Relaxed surfaces of Ti5N6 (Cmme)

Miller indices refer to the conventional cell with roughly a = 4.2 Å, b = 12.4 Å, c = 8.5 Å. A slab's termination, or an adsorbate's site, needn't be the most stable one. Unless it was free, the lattice is the bulk crystal's, which may come from another functional.

A (010) slab (24 N and 20 Ti atoms), relaxed in r2SCAN:
44
Lattice="4.1816 0 0 0 8.5249 0 0 0 25.1886" pbc="T T F"
N 2.091 1.071 7.283
N 0 7.454 7.283
N 0 3.159 7.401
N 2.091 5.366 7.401
Ti 2.091 3.055 7.529
Ti 0 5.47 7.529
Ti 0 0.993 7.612
Ti 2.091 7.532 7.612
N 0 1.191 9.446
N 2.091 3.267 9.448
N 0 5.257 9.448
N 2.091 7.334 9.446
Ti 0 3.116 9.502
Ti 2.091 5.409 9.502
Ti 0 0.962 11.364
Ti 2.091 7.563 11.364
Ti 2.091 3.031 11.542
Ti 0 5.494 11.542
N 2.091 1.051 11.594
N 0 3.157 11.556
N 2.091 5.368 11.556
N 0 7.474 11.594
N 0 1.051 13.594
Ti 0 3.031 13.647
N 2.091 3.157 13.632
N 0 5.368 13.632
Ti 2.091 5.494 13.647
N 2.091 7.474 13.594
Ti 2.091 0.962 13.825
Ti 0 7.563 13.825
N 2.091 1.191 15.743
Ti 2.091 3.116 15.686
N 0 3.267 15.741
N 2.091 5.257 15.741
Ti 0 5.409 15.686
N 0 7.334 15.743
Ti 2.091 0.993 17.577
Ti 0 7.532 17.577
Ti 0 3.055 17.66
Ti 2.091 5.47 17.66
N 2.091 3.159 17.787
N 0 5.366 17.787
N 0 1.071 17.905
N 2.091 7.454 17.905

A (041) slab (48 N and 40 Ti atoms), relaxed in r2SCAN:
88
Lattice="4.1816 0 0 2.0908 18.1561 0 0 0 29.5762" pbc="T T F"
N 2.091 13.118 7.409
Ti 4.182 13.057 7.605
N 4.182 11.233 8.063
Ti 2.091 11.288 8.381
N 2.091 9.254 8.713
Ti 4.182 9.427 9.009
N 4.182 14.241 9.147
Ti 2.091 13.983 9.271
N 4.182 7.387 9.588
Ti 2.091 7.516 9.677
N 2.091 12.266 9.962
N 2.091 5.423 10.335
Ti 4.182 5.387 10.488
N 4.182 9.99 10.762
N 4.182 3.451 10.933
N 2.091 14.808 11.148
Ti 4.182 14.631 11.151
Ti 2.091 3.496 11.261
N 2.091 8.072 11.527
Ti 4.182 8.222 11.542
N 2.091 1.505 11.691
Ti 2.091 12.747 11.862
N 4.182 12.898 11.948
Ti 4.182 1.684 12.012
N 4.182 6.224 12.23
Ti 2.091 6.111 12.338
Ti 4.182 10.916 12.455
N 2.091 17.781 12.503
Ti 4.182 17.933 12.587
N 2.091 10.936 12.718
N 2.091 4.283 12.938
N 4.182 15.685 13.04
Ti 2.091 15.633 13.073
N 4.182 8.958 13.434
Ti 2.091 9.071 13.375
N 4.182 2.11 13.809
N 2.091 13.658 13.786
Ti 4.182 13.643 14.048
N 2.091 6.867 14.228
Ti 4.182 6.738 14.263
N 2.091 0.161 14.499
Ti 4.182 0.297 14.493
N 4.182 11.685 14.562
Ti 2.091 4.732 14.807
Ti 2.091 11.854 14.769
N 4.182 4.901 15.014
Ti 4.182 16.289 15.083
N 2.091 16.425 15.077
N 2.091 9.72 15.348
Ti 4.182 9.849 15.313
Ti 4.182 2.943 15.528
N 2.091 2.928 15.791
N 4.182 14.476 15.767
N 4.182 7.628 16.142
Ti 2.091 7.515 16.201
N 4.182 0.901 16.537
Ti 2.091 0.954 16.503
N 2.091 12.303 16.639
N 2.091 5.65 16.858
Ti 2.091 16.81 16.989
Ti 4.182 5.67 17.121
N 4.182 16.962 17.074
Ti 2.091 10.476 17.238
N 4.182 10.362 17.346
N 4.182 3.688 17.629
Ti 4.182 14.903 17.564
Ti 2.091 3.839 17.715
N 2.091 15.081 17.885
Ti 4.182 8.364 18.034
N 2.091 8.514 18.049
Ti 2.091 13.09 18.315
N 2.091 1.779 18.428
Ti 4.182 1.956 18.425
N 4.182 13.136 18.643
N 4.182 6.597 18.815
Ti 4.182 11.199 19.088
N 2.091 11.163 19.241
N 2.091 4.32 19.614
Ti 2.091 9.07 19.899
N 4.182 9.2 19.989
Ti 2.091 2.603 20.305
N 4.182 2.345 20.43
Ti 4.182 7.159 20.567
N 2.091 7.332 20.863
Ti 2.091 5.298 21.195
N 4.182 5.354 21.513
Ti 4.182 3.529 21.971
N 2.091 3.468 22.167

A (011) slab (36 N and 30 Ti atoms), relaxed in r2SCAN:
66
Lattice="4.1816 0 0 0 15.1151 0 0 0 29.3026" pbc="T T F"
N 0 12.971 7.543
Ti 2.091 13.022 7.742
N 2.091 14.824 8.42
Ti 0 14.689 8.665
N 2.091 11.761 9.137
Ti 0 11.937 9.346
N 0 1.228 9.851
Ti 2.091 1.075 9.981
N 0 13.608 10.177
N 0 10.56 10.81
N 2.091 2.889 10.92
Ti 2.091 10.888 11.009
Ti 0 2.834 11.104
N 2.091 0.077 11.608
Ti 0 14.921 11.572
N 0 4.814 11.716
Ti 2.091 4.63 11.982
N 2.091 12.292 12.188
N 2.091 9.49 12.541
Ti 0 9.661 12.541
N 0 1.731 12.673
Ti 2.091 1.877 12.892
N 2.091 6.347 13.085
Ti 0 6.214 13.168
Ti 2.091 13.893 13.208
N 0 14.056 13.388
N 2.091 3.643 13.54
Ti 2.091 11.183 13.813
N 0 11.088 13.871
N 0 8.122 14.165
Ti 2.091 8.142 14.208
N 2.091 0.606 14.47
Ti 0 0.762 14.483
Ti 2.091 5.082 14.819
N 0 5.239 14.833
Ti 0 12.817 15.095
N 2.091 12.838 15.138
N 2.091 9.871 15.431
Ti 0 9.777 15.49
N 0 2.201 15.762
N 2.091 6.904 15.914
Ti 0 7.067 16.095
Ti 2.091 14.746 16.135
N 0 14.612 16.218
Ti 0 3.968 16.41
N 2.091 4.113 16.63
Ti 2.091 11.298 16.762
N 0 11.47 16.762
N 0 8.668 17.114
Ti 0 1.215 17.32
N 2.091 1.03 17.587
N 0 5.767 17.695
Ti 2.091 6.039 17.731
Ti 2.091 3.011 18.199
Ti 0 10.072 18.294
N 0 2.956 18.382
N 2.091 10.4 18.493
N 2.091 7.352 19.126
Ti 0 4.77 19.321
N 2.091 4.617 19.452
Ti 2.091 9.022 19.957
N 0 9.199 20.165
Ti 2.091 6.271 20.637
N 0 6.135 20.883
Ti 0 7.938 21.561
N 2.091 7.989 21.759
